Relaxed structures: Fm-3m Au(100) on P-3m1 Hf2N2S(01-11)

9 cells of Au(100) on 3 of Hf2N2S(01-11), with [02-1] along [10-1-1]; the film is strained by +3.6% and −3.5% in the plane and +0.0% along its normal. The learned potential PET-MAD placed the film on the substrate, for up to three pairs of terminations. DFT then relaxed up to 6 Å on each side of the interface, with the rest of the substrate held and the rest of the film rigid, and the same atoms of each slab alone.

The interface (Au54Hf48N48S24), relaxed in r2SCAN+rVV10:
174
Lattice="5.3562 7.1024 0 -5.3562 7.1024 0 0 0 48" pbc="T T F"
N -3.577 5.533 7.354
N -0.006 5.532 7.354
N 3.565 5.533 7.354
S 0.005 2.263 7.982
Hf -1.791 4.668 8.028
Hf 1.78 4.668 8.028
S -1.781 9.365 7.982
S 1.79 9.365 7.982
Hf -0.005 11.771 8.028
Hf -3.578 7.328 8.372
Hf -0.007 7.328 8.372
Hf 3.564 7.328 8.372
N -1.791 6.498 9.104
N 1.78 6.498 9.104
N -0.006 13.6 9.104
N -1.784 3.997 10.046
N 1.787 3.997 10.046
N 0.001 11.1 10.046
Hf 0 3.123 10.772
Hf -1.785 10.225 10.772
Hf 1.786 10.225 10.772
S -3.572 8.099 10.961
S -0.002 8.099 10.961
S 3.569 8.099 10.961
Hf -1.785 5.913 11.087
Hf 1.786 5.913 11.087
Hf 0.001 13.015 11.087
N -3.57 5.053 11.764
N 0.001 5.053 11.764
N 3.571 5.053 11.764
N 0 2.631 12.868
N -1.785 9.734 12.868
N 1.785 9.734 12.868
Hf -3.571 8.884 13.602
Hf 0 8.884 13.602
Hf 3.571 8.884 13.602
S -1.785 6.732 13.706
S 1.785 6.732 13.706
S 0 13.835 13.706
Hf 0 4.58 13.811
Hf -1.785 11.683 13.811
Hf 1.785 11.683 13.811
N -1.785 3.731 14.545
N 1.785 3.731 14.545
N 0 10.833 14.545
N -3.571 8.387 15.652
N 0 8.387 15.652
N 3.571 8.387 15.652
Hf 0 0.436 16.386
Hf -1.785 7.538 16.386
Hf 1.785 7.538 16.386
S -3.571 5.386 16.49
S 0 5.386 16.49
S 3.571 5.386 16.49
Hf -1.785 3.234 16.595
Hf 1.785 3.234 16.595
Hf 0 10.336 16.595
N 0 2.384 17.329
N -1.785 9.487 17.329
N 1.785 9.487 17.329
N -1.785 7.041 18.436
N 1.785 7.041 18.436
N 0 14.143 18.436
Hf -3.571 6.191 19.17
Hf 0 6.191 19.17
Hf 3.571 6.191 19.17
S -1.785 4.039 19.274
S 1.785 4.039 19.274
S 0 11.142 19.274
Hf 0 1.887 19.378
Hf -1.785 8.99 19.378
Hf 1.785 8.99 19.378
N -3.571 8.14 20.113
N 0 8.14 20.113
N 3.571 8.14 20.113
N -3.571 5.694 21.22
N 0 5.694 21.22
N 3.571 5.694 21.22
Hf -1.785 4.845 21.954
Hf 1.785 4.845 21.954
Hf 0 11.947 21.954
S 0 2.693 22.058
S -1.785 9.795 22.058
S 1.785 9.795 22.058
Hf -3.571 7.643 22.162
Hf 0 7.643 22.162
Hf 3.571 7.643 22.162
N -1.785 6.794 22.897
N 1.785 6.794 22.897
N 0 13.896 22.897
N -1.769 4.346 24
N 1.787 4.353 24
N 0.002 11.45 23.998
Hf 0.002 3.494 24.734
Hf -1.782 10.602 24.713
Hf 1.796 10.598 24.714
S 0.014 8.447 24.836
S 3.574 8.437 24.849
S -3.574 8.461 24.856
Hf -1.773 6.298 24.961
Hf 1.794 6.294 24.954
Hf 0.005 13.401 24.956
N -3.563 5.443 25.662
N 0.016 5.442 25.7
N 3.577 5.447 25.688
N -1.78 10.066 26.738
N 1.794 10.071 26.745
N -0.028 2.963 26.77
Hf -3.568 9.248 27.509
Hf -0.009 9.246 27.492
S -1.768 7.146 27.586
Hf 3.568 9.275 27.564
Hf -3.592 4.898 27.696
Hf -0.018 4.918 27.738
Hf 3.58 4.888 27.72
S -5.332 7.121 27.662
S 1.793 7.16 27.708
N 1.784 4.061 28.319
N -1.81 4.081 28.427
N 0.004 11.132 28.399
Au 2.442 7.972 30.215
Au -1.796 8.681 30.224
Au -0.551 2.352 30.342
Au -4.188 7.248 30.263
Au 0.588 10.187 30.319
Au -2.376 4.976 30.403
Au 0.058 6.43 30.438
Au 1.813 3.995 30.468
Au 4.141 5.72 30.523
Au 2.682 9.933 32.33
Au 0.933 12.309 32.349
Au 1.531 2.043 32.44
Au -0.289 4.395 32.414
Au -2.09 6.821 32.437
Au 0.318 8.414 32.421
Au -1.461 10.714 32.41
Au 2.077 6.023 32.467
Au 4.472 7.64 32.512
Au -0.591 2.493 34.505
Au 1.813 4.037 34.504
Au -2.348 4.804 34.463
Au 4.211 5.603 34.478
Au 0.013 6.423 34.48
Au -4.148 7.187 34.496
Au 2.386 7.997 34.5
Au -1.761 8.764 34.496
Au 0.61 10.384 34.479
Au 1.508 2.07 36.538
Au -0.278 4.437 36.538
Au 2.103 6.016 36.538
Au -2.063 6.805 36.538
Au 4.484 7.594 36.538
Au 0.318 8.383 36.538
Au 2.698 9.961 36.538
Au -1.468 10.75 36.538
Au 0.913 12.329 36.538
Au -0.58 2.46 38.607
Au 1.8 4.038 38.607
Au -2.366 4.827 38.607
Au 4.181 5.617 38.607
Au 0.015 6.406 38.607
Au -4.151 7.195 38.607
Au 2.395 7.984 38.607
Au -1.77 8.773 38.607
Au 0.61 10.352 38.607
Au 1.503 2.065 40.649
Au -0.282 4.433 40.649
Au 2.098 6.011 40.649
Au -2.068 6.8 40.649
Au 4.479 7.589 40.649
Au 0.313 8.378 40.649
Au 2.693 9.957 40.649
Au -1.473 10.746 40.649
Au 0.908 12.324 40.649

The strained slab of Fm-3m Au(100) alone (Au54), relaxed in r2SCAN+rVV10:
54
Lattice="5.3562 7.1024 0 -5.3562 7.1024 0 0 0 24" pbc="T T F"
Au -0.556 2.481 6.925
Au 1.825 4.059 6.925
Au -2.341 4.848 6.925
Au 4.205 5.637 6.925
Au 0.039 6.426 6.925
Au -4.127 7.216 6.925
Au 2.42 8.005 6.925
Au -1.746 8.794 6.925
Au 0.635 10.372 6.925
Au 1.527 2.086 8.93
Au -0.259 4.454 8.93
Au 2.122 6.032 8.93
Au -2.044 6.821 8.93
Au 4.503 7.61 8.93
Au 0.337 8.399 8.93
Au 2.717 9.978 8.93
Au -1.449 10.767 8.93
Au 0.932 12.345 8.93
Au -0.556 2.481 10.986
Au 1.825 4.059 10.986
Au -2.341 4.848 10.986
Au 4.205 5.637 10.986
Au 0.039 6.427 10.986
Au -4.127 7.216 10.986
Au 2.42 8.005 10.986
Au -1.746 8.794 10.986
Au 0.634 10.372 10.986
Au 1.528 2.086 13.029
Au -0.257 4.454 13.029
Au 2.123 6.032 13.029
Au -2.042 6.821 13.029
Au 4.504 7.61 13.029
Au 0.338 8.399 13.029
Au 2.719 9.978 13.029
Au -1.447 10.767 13.029
Au 0.933 12.345 13.029
Au -0.56 2.476 15.099
Au 1.821 4.055 15.099
Au -2.345 4.844 15.099
Au 4.201 5.633 15.099
Au 0.036 6.422 15.099
Au -4.13 7.211 15.099
Au 2.416 8 15.099
Au -1.75 8.79 15.099
Au 0.631 10.368 15.099
Au 1.524 2.081 17.14
Au -0.262 4.449 17.14
Au 2.119 6.027 17.14
Au -2.047 6.816 17.14
Au 4.499 7.605 17.14
Au 0.333 8.395 17.14
Au 2.714 9.973 17.14
Au -1.452 10.762 17.14
Au 0.928 12.34 17.14
